Relaxed structures: amorphous As26Ge9Te65

A learned potential made each cell by melting and quenching, and DFT then relaxed it at 0 K.

A cell of the glass, with its volume free (As26Ge9Te65), relaxed in r2SCAN+rVV10:
100
Lattice="15.1259 0 0 0 15.1259 0 0 0 15.1259" pbc="T T T"
As 0.339 1.522 0.205
Te 0.826 5.123 0.292
Te 5.483 12.191 0.308
Te 6.424 1.685 0.358
Te 13.175 6.554 0.425
Te 10.399 7.434 0.499
Te 14.419 11.904 0.738
Te 6.165 8.1 0.842
Te 10.916 11.275 0.805
As 7.381 10.452 0.868
As 3.483 10.776 1.259
Te 9.414 1.476 1.52
As 14.795 3.319 1.832
Te 4.58 4.766 1.752
Te 1.762 12.77 1.812
As 7.837 4.886 2.059
Te 10.444 4.408 2.668
As 7.737 7.284 2.764
Te 8.152 13.412 2.833
As 5.871 1.193 2.886
Te 11.484 15.083 2.908
Te 0.191 7.57 3.056
Ge 7.363 10.959 3.294
Te 14.645 14.955 3.356
Te 3.547 6.78 3.528
As 8.104 1.712 3.838
As 1.24 3.531 3.772
As 5.006 3.335 3.884
Te 11.252 6.667 4.06
As 5.34 13.562 4.081
As 14.518 5.278 4.198
Te 13.082 11.094 4.153
As 7.373 4.098 4.326
Te 9.353 9.694 4.345
Te 2.783 14.328 4.503
Te 1.77 9.147 4.673
Te 5.141 10.971 4.651
Te 6.01 7.132 4.801
As 9.815 14.036 4.804
As 0.119 1.75 5.153
Te 12.759 2.635 5.162
Ge 10.758 11.721 5.207
Ge 14.371 13.064 5.207
As 6.53 14.935 5.875
As 1.531 12.516 6.045
Te 10.87 5.541 6.563
As 14.942 5.84 6.588
Te 4.336 0.964 6.72
Te 13.379 7.956 6.921
Te 12.853 14.247 7.014
As 13.104 4.245 7.241
Te 0.356 9.824 7.299
Te 10.706 10.711 7.648
Te 5.514 3.258 7.868
Te 10.162 2.192 8.137
Te 1.535 2.893 8.063
Te 7.234 13.588 8.099
Te 1.12 14.094 8.09
Te 7.471 5.947 8.238
Te 4.557 9.854 8.343
Te 7.154 10.785 8.327
Ge 12.438 12.282 8.767
Te 3.288 6.613 8.901
Te 3.615 13.534 9.153
Te 14.337 2.21 9.404
Ge 8.779 3.967 9.436
Ge 8.83 0.494 9.842
Te 11.701 6.353 9.777
Te 14.49 11.114 9.813
As 1.657 4.806 9.933
Te 8.118 7.941 10.118
As 1.626 8.256 10.112
Te 6.756 2.477 10.333
Te 11.353 13.891 10.576
Ge 3.485 9.802 10.749
As 3.067 1.254 10.765
As 10.184 4.766 11.293
Te 0.584 0.701 11.442
Te 3.449 3.768 11.528
Te 2.77 12.213 11.476
Te 13.163 7.069 12.037
Te 12.686 9.839 12.22
Te 8.345 6.332 12.32
Te 13.476 3.803 12.406
Te 1.446 6.953 12.427
Ge 9.803 12.641 12.412
Te 9.084 1.376 12.537
Te 8.645 10.303 12.597
Te 7.671 14.126 12.718
As 4.54 9.281 12.953
Te 3.626 0.039 13.094
Te 4.134 6.705 13.074
As 0.713 3.2 13.457
Te 13.571 13.434 13.663
Ge 10.768 9.481 14.026
Te 2.292 10.062 14.112
As 10.97 13.364 14.48
Te 12.077 4.039 14.825
Te 12.965 0.948 14.897
Te 3.718 2.188 14.907

A cell of the glass, with its volume free (As26Ge9Te65), relaxed in r2SCAN+rVV10:
100
Lattice="15.0344 0 0 0 15.0344 0 0 0 15.0344" pbc="T T T"
Te 7.334 12.877 0.128
Te 3.917 9.258 0.289
As 2.515 3.2 0.667
Te 14.649 6.189 0.837
Te 9.32 8.333 0.986
As 7.473 0.353 1.13
Te 5.94 4.326 1.235
Te 11.021 13.744 1.364
Te 0.274 10.912 1.649
Te 3.757 0.342 1.732
Te 0.201 2.688 1.767
Ge 3.816 7.055 1.979
Te 10.89 4.14 2.21
Te 4.891 10.929 2.226
As 1.193 0.307 2.451
As 12.799 10.814 2.574
Te 7.29 7.56 2.74
Te 9.432 10.822 2.733
As 9.245 14.974 2.812
Te 7.05 2.546 3.413
As 12.708 13.184 3.388
Te 1.875 8.098 3.549
Ge 4.478 1.937 3.679
Te 3.19 4.182 3.787
As 13.271 7.078 3.881
Te 10.863 6.06 4.143
Te 7.944 13.064 4.079
As 3.432 10.099 4.285
As 8.702 8.963 4.498
Te 13.081 9.579 4.888
Te 1.271 0.668 5.072
Te 5.989 5.389 5.093
As 4.428 13.312 5.11
As 5.114 8.529 5.224
As 11.29 12.544 5.318
Te 1.839 12.992 5.316
Te 10.505 2.188 5.425
As 6.896 10.246 5.581
Te 7.131 0.635 5.707
Te 14.144 3.801 5.651
As 4.422 0.666 5.814
As 14.143 6.409 6.099
Ge 10.983 14.789 6.384
Te 13.543 12.404 6.58
Te 8.28 5.693 6.667
Te 4.266 3.991 6.848
Te 1.503 9.448 6.91
As 12.219 2.997 7.22
Te 5.777 13.218 7.506
Te 13.21 0.289 7.636
Te 11.923 6.347 7.557
Te 3.919 8.208 7.574
Te 8.09 9.866 7.894
Te 9.458 13.979 8.4
As 1.317 5.473 8.547
Te 12.301 8.867 8.595
Te 7.208 7.311 8.658
Te 7.652 2.295 8.866
Te 1.778 2.921 9.143
Te 5.579 4.179 9.313
Te 1.413 13.499 9.325
Te 1.12 10.725 9.358
Te 4.954 11.427 9.494
As 14.529 8.091 9.777
As 14.261 5.624 9.931
As 11.341 14.419 10.188
Te 14.414 2.238 10.268
Te 9.866 5.411 10.331
Te 4.493 0.667 10.402
Te 2.817 6.617 10.415
Te 12.877 12.239 10.412
Ge 3.553 13.31 10.721
As 9.504 9.624 10.892
As 7.39 12.428 11.067
Te 8.174 1.702 11.516
Te 5.731 8.9 11.593
Te 11.138 3.434 11.712
As 0.621 5.953 11.999
Ge 11.083 11.229 11.967
Te 10.418 7.503 12.153
As 14.249 8.019 12.224
Te 9.74 13.471 12.344
Te 6.744 4.709 12.379
As 7.727 10.392 12.479
As 5.808 0.931 12.626
Te 0.993 9.872 12.723
Ge 14.673 2.494 12.869
Ge 6.12 13.525 12.956
Te 2.166 2.22 13.245
Te 3.665 12.646 13.22
Te 12.974 0.65 13.61
Te 13.346 4.729 13.607
Te 5.816 7.117 13.771
Te 11.886 10.164 14.212
Ge 14.343 11.144 14.275
Ge 7.868 4.04 14.607
Te 9.185 1.761 14.67
Te 14.484 13.694 14.881
Te 10.022 5.62 14.991
Te 2.216 5.85 15.024

A cell of the glass, with its volume free (As26Ge9Te65), relaxed in r2SCAN+rVV10:
100
Lattice="14.9907 0 0 0 14.9907 0 0 0 14.9907" pbc="T T T"
Te 14.944 13.089 0.021
Te 10.506 11.374 0.184
Te 8.163 8.369 0.333
Te 13.126 5.183 0.404
Te 12.267 8.876 0.391
Te 8.439 13.518 0.436
Te 1.24 1.988 0.517
Te 4.853 4.973 0.753
Te 3.76 7.576 0.841
Te 4.883 14.978 0.808
Te 0.748 6.396 0.869
Te 11.965 14.597 1.645
As 9.979 5.304 1.912
As 5.43 2.224 2.058
As 1.035 14.121 2.144
As 12.267 12.042 2.204
Te 8.054 2.416 2.353
Te 7.844 6.664 2.764
Ge 14.054 0.498 2.975
Te 13.325 3.061 3.183
As 5.549 9.582 3.283
Te 3.304 10.997 3.324
Te 8.603 10.961 3.259
Te 5.408 13.46 3.259
Te 2.525 3.238 3.639
Te 0.186 7.085 3.577
Te 11.762 5.96 3.762
Te 10.423 8.503 3.786
Te 14.967 12.361 3.915
Te 9.82 14.898 3.863
Ge 10.638 12.435 4.159
Ge 2.095 8.791 4.273
As 4.739 1.995 4.448
Te 4.42 7.384 4.408
As 3.488 14.779 4.437
Te 12.772 9.585 5.021
Te 6.858 4.71 5.12
As 6.719 10.865 5.146
Te 14.004 14.578 5.413
As 9.216 3.59 5.501
Te 7.529 0.143 5.646
Te 12.345 2.398 5.737
Te 2.232 4.992 5.775
Te 7.751 8.913 6.532
Te 11.354 11.45 6.492
As 10.003 5.601 6.73
Te 1.381 9.001 6.813
As 1.13 1.774 6.932
Ge 5.398 7.968 6.851
Te 4.152 13.945 6.865
As 9.045 1.677 7.167
Ge 12.161 4.537 7.376
Te 14.286 6.09 7.594
Te 3.1 3.304 7.824
Te 3.815 9.82 7.808
Te 5.976 5.685 7.981
Ge 2.104 14.873 8.195
Te 0.205 12.965 8.298
Te 8.573 13.27 8.271
As 13.165 14.554 8.848
Te 14.354 1.937 8.912
Te 7.191 2.283 8.924
Te 9.108 5.057 9.175
Te 10.625 8.625 9.397
As 13.089 9.393 9.429
As 6.516 14.694 9.391
Te 11.403 3.416 9.592
As 13.854 7.106 9.999
Te 6.177 11.254 10.16
Te 4.91 6.911 10.447
As 1.243 7.736 10.432
Te 3.252 0.644 10.496
Te 9.902 12.491 10.564
Te 2.286 11.855 10.704
Te 13.491 13.808 11.335
Te 1.319 2.51 11.526
Te 5.029 4.27 11.525
Ge 0.712 9.917 11.614
Te 7.418 0.144 11.804
As 13.245 10.257 11.758
As 4.311 10.562 11.904
As 8.161 10.983 11.873
Te 10.636 7.392 11.98
Te 1.424 6.14 12.544
Te 11.486 0.219 12.591
Te 6.786 7.697 12.824
As 13.032 8.037 12.935
Te 13.312 3.849 12.983
Ge 7.234 12.882 13.187
Te 4.755 1.692 13.307
As 3.192 7.964 13.291
Te 8.831 4.314 13.53
As 0.357 0.399 13.552
Ge 6.389 5.204 13.555
As 2.681 3.314 13.697
Te 4.879 12.075 13.991
Te 1.524 9.873 14.086
As 13.18 1.496 14.182
Te 8.736 1.704 14.77
As 10.428 6.96 14.974

A cell of the glass, with its volume free (As26Ge9Te65), relaxed in r2SCAN+rVV10:
100
Lattice="15.0245 0 0 0 15.0245 0 0 0 15.0245" pbc="T T T"
Te 3.597 2.115 0.108
Te 4.466 7.934 0.149
As 1.862 0.039 0.32
Te 6.961 0.527 0.313
As 13.846 4.59 0.457
Te 8.673 8.609 0.541
Te 10.597 4.537 0.688
Te 6.299 4.704 0.659
Te 8.8 13.399 1.015
Te 11.696 7.129 1.254
Te 1.625 10.649 1.304
Te 1.261 4.823 1.442
Te 13.148 1.066 1.541
Ge 12.271 10.003 1.637
Te 6.419 11.943 1.739
As 5.273 14.243 2.125
Te 7.452 2.79 2.232
Te 9.746 10.653 2.291
Te 13.485 12.174 2.685
Te 0.905 0.006 2.802
Te 14.736 8.076 3.218
Te 4.061 2.332 3.517
As 6.855 0.009 3.883
Te 0.264 4.038 3.939
Te 7.868 6.631 4.029
Te 12.48 6.626 3.972
Te 3.826 8.373 4.018
Te 3.798 5.603 4.085
Te 11.476 13.15 4.322
As 1.652 1.903 4.517
Te 3.566 13.493 4.57
As 14.122 9.861 5.043
As 7.516 12.904 4.985
Te 11.66 2.415 5.238
As 4.949 0.638 5.348
Ge 6.069 5.384 5.441
Te 1.374 10.956 5.617
Te 8.116 8.614 5.927
Te 7.113 3.07 6.145
Te 5.362 12.18 6.334
As 2.882 8.984 6.41
Te 11.24 11.334 6.401
As 13.907 3.007 6.504
Ge 1.207 7.044 6.548
As 13.891 7.996 6.658
Te 8.425 14.745 6.701
Te 14.988 14.258 6.794
As 11.556 0.494 7.076
Te 2.577 3.713 7.129
Te 10.372 7.728 7.276
Ge 10.504 4.156 7.684
Te 5.698 6.618 7.705
As 2.381 14.948 7.671
As 13.753 1.118 8.107
Te 13.101 4.814 8.195
Te 7.765 10.953 8.438
As 11.619 12.936 8.467
Ge 6.145 3.117 8.579
Ge 9.154 13.14 8.646
As 4.291 4.727 8.871
Te 13.703 9.278 8.904
Te 10.282 1.74 9.053
Te 5.77 0.583 9.193
Te 1.706 1.999 9.187
Te 1.527 6.608 9.201
Te 2.961 12.979 9.349
Te 1.583 9.346 9.572
As 10.006 7.567 9.887
As 0.479 12.528 10.091
Ge 7.515 4.076 10.449
Te 10.004 4.946 10.376
Te 7.548 8.308 10.392
Te 11.765 11.138 10.452
As 8.489 14.141 10.818
Te 4.26 9.565 11.032
Te 6.623 12.271 10.995
As 12.874 0.244 11.171
Te 0.425 14.764 11.495
Te 6.315 6.091 11.638
Ge 5.538 1.062 11.747
Te 12.916 2.814 11.685
As 0.697 10.721 11.843
Te 13.118 6.679 11.954
Te 10.189 12.676 12.343
Te 3.352 2.351 12.384
Te 7.665 2.407 12.466
Te 1.379 5.028 12.875
As 2.984 10.9 12.854
Te 5.446 13.887 13.143
Te 11.04 8.03 13.274
As 12.305 14.125 13.332
Ge 14.639 3.135 13.639
Te 6.486 9.341 13.897
Te 8.593 5.512 14.137
As 14.621 6.551 14.095
Te 12.836 10.299 14.088
As 2.237 9.005 14.335
As 14.65 0.748 14.406
Te 0.153 12.267 14.603
Te 10.903 0.801 14.75

A cell of the glass, with its volume free (As26Ge9Te65), relaxed in r2SCAN+rVV10:
100
Lattice="14.9869 0 0 0 14.9869 0 0 0 14.9869" pbc="T T T"
As 2.006 7.646 0.399
Te 1.748 3.41 0.606
As 10.554 9.295 0.963
As 7.762 12.328 1.015
Te 3.906 11.14 1.151
Te 4.669 3.393 1.342
As 12.056 7.276 1.348
As 12.376 10.985 1.308
As 11.25 13.167 1.696
Te 3.708 0.023 1.794
Te 0.73 5.788 1.758
Te 1.587 13.233 1.821
Te 7.553 3.222 1.883
Te 14.566 0.242 2.054
Ge 8.552 6.746 2.204
As 6.402 10.575 2.191
As 10.642 5.447 2.284
Te 2.404 9.237 2.518
Te 4.841 6.263 2.867
Te 13.796 3.516 3.213
Te 9.09 9.178 3.175
Te 13.674 7.881 3.395
Te 10.467 1.416 3.636
As 7.165 5.23 3.583
As 7.186 14.559 3.67
As 12.5 13.723 3.754
Te 14.258 11.76 4.159
Ge 3.64 14.663 4.356
Te 6.57 12.065 4.604
Te 10.208 12.354 4.589
Ge 13.082 5.6 4.668
As 1.376 0.482 4.926
Te 10.531 5.629 4.934
Te 5.184 8.39 4.854
Te 2.727 4.238 5.1
Te 12.71 2.012 5.246
Te 3.795 12.163 5.244
As 9.182 14.706 5.208
Te 5.702 1.003 5.297
Te 0.992 8.315 5.763
Te 7.542 7.601 6.019
Te 0.668 13.184 6.158
Te 2.276 2.101 6.835
As 1.491 5.918 6.838
Te 13.994 5.105 7.069
Te 11.801 8.653 7.157
Te 5.902 3.869 7.262
Te 12.497 14.314 7.691
As 11.043 12.078 7.817
Te 10.176 2.606 7.933
As 14.272 8.652 7.974
Te 5.17 13.703 8.145
Te 2.988 10.121 8.321
Ge 6.767 7.294 8.505
Te 4.659 5.799 8.774
Te 8.91 13.35 8.823
As 14.39 11.047 8.869
Ge 7.927 3.549 8.959
Ge 10.595 0.282 9.203
Te 2.029 14.439 9.186
Te 14.265 2.313 9.256
Te 6.642 9.763 9.338
Te 8.729 5.972 9.693
Ge 3.549 12.299 9.662
As 11.37 9.07 9.803
As 12.194 11.393 9.931
Te 5.095 0.752 10.097
As 1.403 6.685 10.252
Te 13.809 7.162 10.607
Ge 2.015 9.08 10.552
Te 11.953 3.381 10.699
Te 7.589 1.668 10.843
Te 14.733 0.014 10.86
Te 8.854 9.47 10.927
As 14.934 10.284 11.172
Te 11.273 0.548 11.761
Te 5.533 3.925 12.039
As 3.668 12.039 12.148
Te 3.859 9.457 12.306
Te 1.05 12.346 12.433
Te 6.968 12.305 12.375
Te 9.585 4.401 12.532
Te 1.642 5.635 12.671
Te 11.536 9.08 13.006
Te 0.777 1.686 13.135
Te 10.581 12.86 13.08
Te 13.378 3.699 13.183
Te 4.286 6.089 13.232
As 13.493 7.34 13.373
Te 3.29 0.361 13.454
As 12.68 11.399 13.816
Ge 5.096 2.208 13.986
As 8.333 10.801 14.058
Te 0.14 9.167 14.293
Te 7.252 0.758 14.477
Te 11 3.134 14.545
Te 8.137 6.75 14.598
As 5.991 13.409 14.598
Te 6.468 8.949 14.655
Te 12.902 14.451 14.956

A cell of the glass, with its volume free (As26Ge9Te65), relaxed in r2SCAN+rVV10:
100
Lattice="14.984 0 0 0 14.984 0 0 0 14.984" pbc="T T T"
As 6.245 13.965 0.35
As 13.461 9.088 0.555
As 7.465 11.75 0.616
Te 3.766 13.177 0.604
Te 2.175 9.454 0.673
Te 9.722 1.768 0.903
As 13.559 3.479 1.829
Te 2.157 5.295 1.812
As 4.399 3.731 2.066
Te 9.704 8.416 2.093
Te 11.929 12.958 2.084
Te 14.371 14.515 2.2
Te 2.107 1.151 2.503
Te 6.345 10.314 2.512
Te 9.476 14.314 2.546
Te 6.436 0.402 2.593
Te 13.444 5.967 2.623
Te 6.373 5.453 2.661
Ge 4.396 11.996 2.825
Ge 0.749 3.331 2.978
Te 13.725 9.627 3.135
Te 10.095 4.289 3.646
Te 2.117 11.015 3.612
Te 12.2 2.15 3.754
Ge 11.225 9.496 3.974
Te 8.769 6.853 4.249
Te 2.843 7.037 4.238
Te 5.318 13.701 4.582
Ge 5.056 5.858 4.91
Te 10.137 11.734 5.003
As 13.789 5.517 5.181
Te 1.787 13.364 5.163
As 0.729 3.909 5.341
Te 14.016 12.897 5.397
As 4.21 3.651 5.637
As 11.829 4.022 5.58
Te 14.87 1.5 6.05
Te 11.263 7.832 6.005
As 6.94 9.628 6.033
Te 6.32 2.118 6.063
Te 8.877 14.809 6.268
Te 13.924 8.773 6.521
Te 4.621 10.774 6.45
Te 8.413 3.719 6.829
As 11.418 14.934 6.806
Te 6.498 7.107 6.929
Te 2.337 7.938 7.359
As 10.201 10.889 7.49
Te 13.832 11.29 7.643
Te 2.802 0.823 8.108
As 1.331 5.453 8.054
Te 6.235 12.577 8.082
Te 3.653 4.168 8.154
As 7.828 10.474 8.232
Te 2.25 13.037 8.26
As 11.498 1.855 8.412
Ge 10.766 13.154 8.44
Te 14.131 1.907 8.664
As 4.583 7.035 9.047
Te 8.478 14.276 9.172
Te 7.585 4.382 9.376
Te 11.849 5.465 9.586
As 14.021 6.98 9.837
Te 2.113 9.433 9.788
Te 4.814 0.888 10.073
Te 11.724 9.583 10.225
As 4.66 9.298 10.285
Te 1.053 5.473 10.636
Te 12.284 13.375 10.607
As 11.131 0.792 10.696
As 9.048 3.09 11.15
Te 9.335 8.66 11.238
Te 2.447 12.945 11.198
Te 5.026 5.553 11.331
Te 1.118 0.316 11.573
Ge 10.437 6.33 11.649
As 3.188 2.175 11.687
Te 8.864 12.487 11.673
Ge 13.33 8.241 11.872
Te 12.856 2.388 11.963
Te 6.1 12.351 12.003
Te 7.315 1.471 12.297
Te 14.98 10.28 12.306
Ge 4.65 7.903 12.363
As 8.564 5.056 12.6
Te 12.179 6.584 13.584
Te 9.268 14.976 13.617
Te 6.825 8.413 13.684
As 4.173 1.327 13.813
Te 2.521 7.412 13.826
As 5.739 10.804 14.102
As 0.498 14.668 14.189
Te 0.98 3.919 14.319
Te 11.905 12.761 14.269
Te 13.176 0.976 14.365
Te 11.202 10.035 14.541
Te 5.307 3.58 14.621
As 0.029 10.869 14.846
Ge 1.941 1.594 14.872
Te 9.71 4.668 14.887
